Relaxed structures: Pa-3 PdSb2(110) on I41/amd Sn(100)

2 cells of PdSb2(110) on 6 of Sn(100), with [001] along [001]; the film is strained by −1.9% and −4.7% in the plane and +3.7% along its normal. The learned potential PET-MAD placed the film on the substrate, for up to three pairs of terminations. DFT then relaxed up to 6 Å on each side of the interface, with the rest of the substrate held and the rest of the film rigid, and the same atoms of each slab alone.

The interface (24 Pd, 48 Sb and 48 Sn atoms), relaxed in r2SCAN+rVV10:
120
Lattice="6.3705 0 0 0 17.5094 0 0 0 38.4" pbc="T T F"
Sn 2.747 2.922 7.12
Sn 5.932 2.922 7.12
Sn 2.747 8.759 7.12
Sn 5.932 8.759 7.12
Sn 2.747 14.595 7.12
Sn 5.932 14.595 7.12
Sn 2.746 0.004 7.16
Sn 5.931 0.004 7.16
Sn 2.746 5.84 7.16
Sn 5.931 5.84 7.16
Sn 2.746 11.677 7.16
Sn 5.931 11.677 7.16
Sn 0.949 -0.001 9.878
Sn 4.134 -0.001 9.878
Sn 1.422 2.917 9.86
Sn 4.608 2.917 9.86
Sn 0.949 5.835 9.878
Sn 4.134 5.835 9.878
Sn 1.422 8.753 9.86
Sn 4.608 8.753 9.86
Sn 0.949 11.671 9.878
Sn 4.134 11.671 9.878
Sn 1.422 14.589 9.86
Sn 4.608 14.589 9.86
Sn 2.629 0.028 12.55
Sn 2.669 8.801 12.613
Sn 5.939 11.627 12.632
Sn 2.631 2.942 12.673
Sn 5.738 2.86 12.655
Sn 2.758 5.884 12.685
Sn 2.809 11.713 12.706
Sn 2.384 14.635 12.794
Sn 5.753 14.644 12.838
Sn 6.095 5.852 12.909
Sn 5.559 8.769 13.526
Sn 5.445 0.046 13.667
Sn 1.613 3.469 15.445
Sn 4.101 5.49 15.396
Sn 1.534 8.624 15.418
Sn 1.419 12.241 15.41
Sn 4.069 14.325 15.396
Sn 1.497 17.37 15.417
Sn 4.827 11.475 15.512
Sn 5.119 2.718 15.614
Sn 4.278 8.468 16.406
Sn 0.742 6.083 16.489
Sn 4.212 17.247 16.486
Sn 0.702 14.856 16.567
Pd 4.819 6.253 17.909
Pd 4.759 10.555 18.047
Pd 4.781 15.023 17.951
Sb 0.758 0.667 18.14
Pd 4.784 1.797 18.106
Sb 2.446 2.903 18.136
Sb 0.746 9.44 18.112
Sb 2.417 11.689 18.094
Sb 2.377 6.229 18.945
Sb 2.344 14.987 18.981
Sb 5.643 4.069 19.174
Sb 5.628 12.813 19.157
Sb 3.972 0.721 20.408
Pd 1.61 4.056 20.394
Sb 5.547 7.171 20.392
Pd 1.57 8.334 20.388
Sb 3.968 9.49 20.372
Pd 1.592 12.795 20.393
Sb 5.55 15.916 20.413
Pd 1.566 17.096 20.419
Sb 3.988 4.027 21.495
Sb 3.979 12.771 21.485
Sb 0.771 1.826 21.597
Sb 0.77 10.563 21.59
Sb 2.386 7.344 22.728
Pd 4.773 10.565 22.746
Sb 2.38 16.086 22.743
Pd 4.776 1.817 22.755
Sb 0.817 5.037 22.795
Pd 4.781 6.176 22.767
Sb 0.809 13.78 22.794
Pd 4.775 14.921 22.772
Sb 2.409 1.814 23.92
Sb 2.409 10.568 23.92
Sb 5.591 8.367 23.978
Sb 5.591 17.122 23.978
Pd 1.595 3.998 25.14
Sb 3.991 5.153 25.131
Pd 1.591 8.376 25.14
Pd 1.595 12.752 25.14
Sb 3.991 13.907 25.131
Pd 1.591 17.131 25.14
Sb 5.572 2.834 25.151
Sb 5.572 11.589 25.151
Sb 3.966 8.312 26.308
Sb 3.966 17.067 26.308
Sb 0.82 6.168 26.449
Sb 0.82 14.922 26.449
Sb 2.368 2.966 27.438
Sb 2.368 11.721 27.438
Sb 0.741 0.654 27.506
Pd 4.74 1.811 27.473
Sb 0.741 9.409 27.506
Pd 4.74 10.566 27.473
Pd 4.801 6.139 27.588
Pd 4.801 14.894 27.588
Sb 2.435 6.109 28.802
Sb 2.435 14.864 28.802
Sb 5.558 3.923 29.005
Sb 5.558 12.678 29.005
Sb 3.92 0.667 29.78
Pd 1.698 3.823 29.831
Pd 1.508 8.368 29.775
Sb 3.92 9.422 29.78
Pd 1.698 12.577 29.831
Pd 1.508 17.123 29.775
Sb 5.617 7.043 30.06
Sb 5.617 15.797 30.06
Sb 1.119 1.727 31.249
Sb 1.119 10.481 31.249
Sb 3.902 3.133 31.325
Sb 3.902 11.888 31.325

The strained slab of Pa-3 PdSb2(110) alone (24 Pd and 48 Sb atoms), relaxed in r2SCAN+rVV10:
72
Lattice="6.3705 0 0 0 17.5094 0 0 0 26.88" pbc="T T F"
Sb 0.607 8.352 6.66
Sb 0.395 17.144 6.772
Pd 4.927 6.579 7.115
Pd 4.941 15.086 7.116
Pd 4.944 1.618 7.181
Pd 4.962 10.134 7.179
Sb 2.282 1.944 7.463
Sb 2.336 10.662 7.484
Sb 5.62 4.102 7.835
Sb 2.43 6.208 7.83
Sb 5.609 12.639 7.843
Sb 2.411 14.946 7.812
Pd 1.57 3.986 9.207
Pd 1.569 12.716 9.207
Pd 1.665 8.407 9.28
Pd 1.649 17.157 9.267
Sb 4.105 0.655 9.449
Sb 5.696 15.868 9.434
Sb 5.753 7.103 9.48
Sb 4.12 9.365 9.507
Sb 4.019 4.046 10.264
Sb 4.015 12.774 10.266
Sb 0.764 1.84 10.547
Sb 0.757 10.586 10.558
Pd 4.756 1.868 11.701
Sb 0.844 4.983 11.688
Pd 4.801 6.13 11.736
Sb 2.418 7.319 11.672
Pd 4.759 10.625 11.724
Sb 0.842 13.737 11.685
Pd 4.802 14.884 11.718
Sb 2.408 16.075 11.658
Sb 2.399 1.83 12.872
Sb 5.58 8.383 12.929
Sb 2.399 10.585 12.872
Sb 5.58 17.138 12.929
Sb 5.562 2.85 14.102
Pd 1.584 4.014 14.092
Sb 3.98 5.169 14.082
Pd 1.58 8.392 14.091
Sb 5.562 11.605 14.102
Pd 1.584 12.769 14.092
Sb 3.98 13.924 14.082
Pd 1.58 17.147 14.091
Sb 3.955 8.329 15.259
Sb 3.955 17.083 15.259
Sb 0.809 6.184 15.401
Sb 0.809 14.938 15.401
Pd 4.729 1.828 16.425
Sb 2.357 2.982 16.39
Pd 4.729 10.582 16.425
Sb 2.357 11.737 16.39
Sb 0.73 0.671 16.457
Pd 4.791 6.156 16.539
Sb 0.73 9.425 16.457
Pd 4.791 14.91 16.539
Sb 2.424 6.125 17.753
Sb 2.424 14.88 17.753
Sb 5.547 3.939 17.957
Sb 5.547 12.694 17.957
Sb 3.909 0.683 18.732
Pd 1.497 8.385 18.727
Sb 3.909 9.438 18.732
Pd 1.497 17.14 18.727
Pd 1.687 3.839 18.783
Pd 1.687 12.594 18.783
Sb 5.607 7.059 19.012
Sb 5.607 15.814 19.012
Sb 1.108 1.743 20.201
Sb 1.108 10.498 20.201
Sb 3.892 3.15 20.276
Sb 3.892 11.904 20.276

The interface (24 Pd, 48 Sb and 48 Sn atoms), relaxed in r2SCAN+rVV10:
120
Lattice="6.3705 0 0 0 17.5094 0 0 0 38.4" pbc="T T F"
Sn 2.746 0.004 6.941
Sn 5.931 0.004 6.941
Sn 2.747 2.922 6.902
Sn 5.932 2.922 6.902
Sn 2.746 5.84 6.941
Sn 5.931 5.84 6.941
Sn 2.747 8.759 6.902
Sn 5.932 8.759 6.902
Sn 2.746 11.677 6.941
Sn 5.931 11.677 6.941
Sn 2.747 14.595 6.902
Sn 5.932 14.595 6.902
Sn 1.422 2.917 9.641
Sn 4.608 2.917 9.641
Sn 1.422 8.753 9.641
Sn 4.608 8.753 9.641
Sn 1.422 14.589 9.641
Sn 4.608 14.589 9.641
Sn 0.949 -0.001 9.66
Sn 4.134 -0.001 9.66
Sn 0.949 5.835 9.66
Sn 4.134 5.835 9.66
Sn 0.949 11.671 9.66
Sn 4.134 11.671 9.66
Sn 6.073 17.46 12.339
Sn 2.734 2.924 12.363
Sn 2.885 8.747 12.431
Sn 6.147 11.507 12.511
Sn 3.064 17.407 12.522
Sn 2.381 14.572 12.573
Sn 5.866 2.939 12.653
Sn 6.174 5.993 12.718
Sn 3.117 11.696 12.651
Sn 5.676 14.56 12.747
Sn 2.924 5.824 12.77
Sn 5.715 8.766 13.697
Sn 2.846 1.554 15.006
Sn 0.193 0.477 15.069
Sn 1.25 11.692 15.163
Sn 2.011 8.913 15.416
Sn 4.657 6.005 15.496
Sn 4.704 11.899 15.631
Sn 2.335 14.321 15.573
Sn 2.083 4.48 15.685
Sn 5.202 14.806 15.741
Sn 5.715 3.268 15.812
Sn 4.635 9.027 16.685
Sn 4.423 0.328 17.133
Sb 1.117 6.804 17.091
Sb 1.265 16.301 17.352
Pd 5.182 6.894 18.252
Sb 1.252 10.139 18.349
Pd 5.177 11.188 18.292
Sb 2.843 12.504 18.28
Pd 5.323 2.512 18.406
Sb 3.008 3.703 18.367
Pd 5.333 15.642 18.404
Sb 1.319 1.467 18.622
Sb 2.834 6.947 19.379
Sb 6.122 13.372 19.486
Sb 6.113 4.764 19.556
Sb 2.976 15.65 19.573
Sb 4.513 1.452 20.747
Pd 2.101 4.74 20.72
Sb 5.995 7.881 20.746
Pd 2.017 9.06 20.731
Sb 4.415 10.209 20.683
Pd 2.111 0.328 20.841
Pd 2.089 13.437 20.752
Sb 6.094 16.638 20.819
Sb 4.493 13.425 21.847
Sb 4.46 4.698 21.877
Sb 1.274 2.543 21.988
Sb 1.264 11.243 21.97
Pd 5.277 2.489 23.132
Sb 1.296 5.708 23.145
Pd 5.271 6.864 23.133
Sb 2.877 8.027 23.126
Pd 5.277 11.244 23.132
Sb 1.296 14.463 23.145
Pd 5.271 15.619 23.133
Sb 2.877 16.782 23.126
Sb 2.908 2.496 24.294
Sb 2.908 11.251 24.294
Sb 6.089 0.295 24.352
Sb 6.089 9.05 24.352
Pd 2.089 0.304 25.514
Sb 6.071 3.517 25.525
Pd 2.093 4.68 25.514
Sb 4.489 5.836 25.505
Pd 2.089 9.059 25.514
Sb 6.071 12.272 25.525
Pd 2.093 13.435 25.514
Sb 4.489 14.59 25.505
Sb 4.468 0.21 26.686
Sb 4.468 8.964 26.686
Sb 1.321 6.847 26.862
Sb 1.321 15.602 26.862
Pd 5.261 2.471 27.82
Sb 2.911 3.617 27.779
Pd 5.261 11.225 27.82
Sb 2.911 12.372 27.779
Sb 1.251 1.343 27.881
Sb 1.251 10.097 27.881
Pd 5.279 6.797 27.988
Pd 5.279 15.552 27.988
Sb 6.092 4.586 29.336
Sb 2.926 6.729 29.272
Sb 6.092 13.34 29.336
Sb 2.926 15.484 29.272
Pd 1.979 0.261 30.097
Sb 4.343 1.426 30.125
Pd 1.979 9.015 30.097
Sb 4.343 10.18 30.125
Pd 2.218 4.397 30.161
Pd 2.218 13.152 30.161
Sb 6.049 7.813 30.422
Sb 6.049 16.568 30.422
Sb 4.417 3.895 31.551
Sb 4.417 12.649 31.551

The strained slab of Pa-3 PdSb2(110) alone (24 Pd and 48 Sb atoms), relaxed in r2SCAN+rVV10:
72
Lattice="6.3705 0 0 0 17.5094 0 0 0 28" pbc="T T F"
Sb 1.345 7.555 6.777
Sb 1.345 16.31 6.777
Sb 2.936 3.674 7.954
Sb 2.936 12.429 7.954
Sb 1.232 1.315 8.155
Pd 5.247 2.493 8.223
Pd 5.44 7.117 8.169
Sb 1.232 10.069 8.155
Pd 5.247 11.248 8.223
Pd 5.44 15.871 8.169
Sb 6.181 4.784 9.042
Sb 6.181 13.539 9.042
Sb 2.933 6.948 9.067
Sb 2.933 15.703 9.067
Pd 2.129 4.699 10.348
Pd 2.129 13.453 10.348
Sb 4.393 1.458 10.412
Sb 4.393 10.213 10.412
Pd 2.047 0.302 10.488
Pd 2.047 9.056 10.488
Sb 6.048 7.952 10.553
Sb 6.048 16.707 10.553
Sb 4.543 4.687 11.442
Sb 4.543 13.442 11.442
Sb 1.271 2.545 11.646
Sb 1.271 11.3 11.646
Pd 5.265 2.486 12.807
Sb 1.283 5.705 12.82
Pd 5.258 6.861 12.808
Sb 2.864 8.024 12.801
Pd 5.265 11.24 12.807
Sb 1.283 14.46 12.82
Pd 5.258 15.615 12.808
Sb 2.864 16.778 12.801
Sb 6.077 0.291 14.027
Sb 2.895 2.493 13.969
Sb 6.077 9.046 14.027
Sb 2.895 11.247 13.969
Pd 2.077 0.3 15.189
Sb 6.058 3.513 15.2
Pd 2.081 4.677 15.189
Sb 4.476 5.832 15.18
Pd 2.077 9.055 15.189
Sb 6.058 12.268 15.2
Pd 2.081 13.431 15.189
Sb 4.476 14.587 15.18
Sb 4.456 0.206 16.361
Sb 4.456 8.961 16.361
Sb 1.308 6.844 16.538
Sb 1.308 15.598 16.538
Pd 5.249 2.467 17.495
Sb 2.899 3.614 17.454
Pd 5.249 11.222 17.495
Sb 2.899 12.368 17.454
Sb 1.239 1.339 17.556
Sb 1.239 10.094 17.556
Pd 5.266 6.793 17.663
Pd 5.266 15.548 17.663
Sb 2.914 6.726 18.947
Sb 2.914 15.48 18.947
Sb 6.08 4.582 19.011
Sb 6.08 13.337 19.011
Pd 1.966 0.257 19.772
Sb 4.331 1.422 19.799
Pd 2.206 4.393 19.836
Pd 1.966 9.012 19.772
Sb 4.331 10.177 19.799
Pd 2.206 13.148 19.836
Sb 6.037 7.809 20.097
Sb 6.037 16.564 20.097
Sb 4.404 3.891 21.226
Sb 4.404 12.646 21.226

The interface (24 Pd, 48 Sb and 48 Sn atoms), relaxed in r2SCAN+rVV10:
120
Lattice="6.3705 0 0 0 17.5094 0 0 0 38.4" pbc="T T F"
Sn 2.746 0.004 7.21
Sn 5.931 0.004 7.21
Sn 2.747 2.922 7.17
Sn 5.932 2.922 7.17
Sn 2.746 5.84 7.21
Sn 5.931 5.84 7.21
Sn 2.747 8.759 7.17
Sn 5.932 8.759 7.17
Sn 2.746 11.677 7.21
Sn 5.931 11.677 7.21
Sn 2.747 14.595 7.17
Sn 5.932 14.595 7.17
Sn 0.949 -0.001 9.928
Sn 4.134 -0.001 9.928
Sn 1.422 2.917 9.91
Sn 4.608 2.917 9.91
Sn 0.949 5.835 9.928
Sn 4.134 5.835 9.928
Sn 1.422 8.753 9.91
Sn 4.608 8.753 9.91
Sn 0.949 11.671 9.928
Sn 4.134 11.671 9.928
Sn 1.422 14.589 9.91
Sn 4.608 14.589 9.91
Sn 6.033 5.877 12.635
Sn 5.838 14.619 12.643
Sn 2.865 11.642 12.71
Sn 5.745 2.903 12.758
Sn 2.87 5.852 12.804
Sn 2.775 14.601 12.837
Sn 3.184 0.064 12.937
Sn 2.39 2.924 12.91
Sn 5.486 8.795 12.879
Sn 6.228 11.68 12.916
Sn 0.045 0.006 13.03
Sn 2.272 8.776 13.174
Sn 0.933 5.685 15.393
Sn 4.452 11.68 15.37
Sn 1.13 14.457 15.361
Sn 4.597 2.99 15.487
Sn 4.256 5.967 15.481
Sn 4.461 14.662 15.527
Sn 4.467 0.097 15.872
Sn 4.814 8.842 15.947
Sn 1.694 2.773 16.224
Sn 1.397 8.564 16.311
Sn 1.66 11.565 16.374
Sn 1.162 17.302 16.38
Sb 2.585 5.648 17.895
Sb 2.596 14.425 17.939
Sb 5.678 4.009 18.049
Sb 5.66 12.765 17.989
Sb 3.892 0.286 18.872
Sb 3.966 9.059 18.871
Pd 1.634 3.434 19.046
Pd 1.634 7.812 19.022
Pd 1.597 12.218 19.094
Pd 1.553 16.568 19.054
Sb 5.55 15.467 19.242
Sb 5.607 6.726 19.251
Sb 0.728 1.253 20.23
Sb 3.971 3.379 20.236
Sb 0.745 9.991 20.215
Sb 3.968 12.128 20.221
Pd 4.768 1.18 21.444
Sb 2.406 6.761 21.419
Pd 4.786 9.931 21.443
Sb 2.376 15.512 21.427
Sb 0.832 4.427 21.51
Pd 4.794 5.582 21.52
Sb 0.8 13.184 21.526
Pd 4.768 14.337 21.522
Sb 2.381 1.191 22.574
Sb 2.39 9.947 22.569
Sb 5.604 7.773 22.715
Sb 5.594 16.528 22.712
Pd 1.588 3.372 23.85
Sb 3.983 4.527 23.84
Pd 1.583 7.75 23.85
Pd 1.588 12.127 23.85
Sb 3.983 13.282 23.84
Pd 1.583 16.505 23.85
Sb 5.565 2.209 23.86
Sb 5.565 10.963 23.86
Sb 3.952 7.751 25.01
Sb 3.952 16.506 25.01
Sb 0.772 5.556 25.068
Sb 0.772 14.311 25.068
Pd 4.771 1.243 26.203
Pd 4.777 5.5 26.209
Pd 4.771 9.997 26.203
Pd 4.777 14.255 26.209
Sb 0.789 0.065 26.277
Sb 2.366 2.424 26.279
Sb 0.789 8.819 26.277
Sb 2.366 11.178 26.279
Sb 2.403 5.543 27.392
Sb 2.403 14.298 27.392
Sb 5.551 3.345 27.68
Sb 5.551 12.099 27.68
Sb 5.423 6.748 28.425
Sb 5.423 15.503 28.425
Sb 3.781 0.278 28.47
Sb 3.781 9.033 28.47
Pd 1.491 7.732 28.675
Pd 1.491 16.487 28.675
Pd 1.624 3.401 28.753
Pd 1.624 12.155 28.753
Sb 0.772 1.194 30.126
Sb 3.964 3.399 30.108
Sb 0.772 9.949 30.126
Sb 3.964 12.154 30.108
Sb 0.864 5.48 30.465
Sb 0.864 14.235 30.465
Pd 4.55 5.956 30.725
Pd 4.55 14.711 30.725
Pd 4.617 0.882 30.798
Pd 4.617 9.637 30.798
Sb 2.637 7.8 31.296
Sb 2.637 16.554 31.296

The strained slab of Pa-3 PdSb2(110) alone (24 Pd and 48 Sb atoms), relaxed in r2SCAN+rVV10:
72
Lattice="6.3705 0 0 0 17.5094 0 0 0 26.88" pbc="T T F"
Sb 5.601 4.121 6.633
Sb 5.6 12.874 6.634
Sb 1.837 5.624 6.663
Sb 1.835 14.379 6.664
Sb 3.834 0.29 7.923
Sb 3.837 9.044 7.922
Pd 1.475 3.519 8.14
Sb 5.527 6.664 8.122
Pd 1.475 12.274 8.14
Sb 5.525 15.418 8.122
Pd 1.578 7.731 8.176
Pd 1.575 16.485 8.176
Sb 3.972 3.463 9.002
Sb 3.972 12.218 9.002
Sb 0.675 1.247 9.165
Sb 0.676 10.001 9.165
Pd 4.698 1.192 10.358
Sb 2.462 6.724 10.412
Pd 4.698 9.946 10.357
Sb 2.461 15.478 10.412
Sb 0.829 4.426 10.514
Pd 4.822 5.554 10.473
Sb 0.828 13.18 10.514
Pd 4.821 14.309 10.473
Sb 2.325 1.204 11.5
Sb 2.325 9.959 11.5
Sb 5.582 7.792 11.651
Sb 5.582 16.547 11.651
Sb 5.559 2.215 12.818
Pd 1.582 3.378 12.808
Sb 3.977 4.533 12.798
Pd 1.577 7.756 12.808
Sb 5.559 10.969 12.818
Pd 1.582 12.133 12.808
Sb 3.977 13.288 12.798
Pd 1.577 16.511 12.808
Sb 0.766 5.562 14.026
Sb 3.947 7.757 13.968
Sb 0.766 14.317 14.026
Sb 3.947 16.512 13.968
Sb 0.783 0.071 15.235
Pd 4.766 1.249 15.161
Sb 2.36 2.429 15.237
Pd 4.771 5.506 15.168
Sb 0.783 8.825 15.235
Pd 4.766 10.003 15.161
Sb 2.36 11.184 15.237
Pd 4.771 14.261 15.168
Sb 2.397 5.549 16.351
Sb 2.397 14.304 16.351
Sb 5.546 3.351 16.639
Sb 5.546 12.105 16.639
Sb 3.775 0.284 17.428
Sb 5.417 6.754 17.383
Sb 3.775 9.039 17.428
Sb 5.417 15.509 17.383
Pd 1.486 7.738 17.633
Pd 1.486 16.493 17.633
Pd 1.618 3.407 17.711
Pd 1.618 12.162 17.711
Sb 0.766 1.2 19.084
Sb 3.958 3.405 19.066
Sb 0.766 9.955 19.084
Sb 3.958 12.16 19.066
Sb 0.858 5.486 19.423
Sb 0.858 14.241 19.423
Pd 4.544 5.962 19.683
Pd 4.544 14.717 19.683
Pd 4.611 0.888 19.756
Pd 4.611 9.643 19.756
Sb 2.631 7.806 20.254
Sb 2.631 16.56 20.254
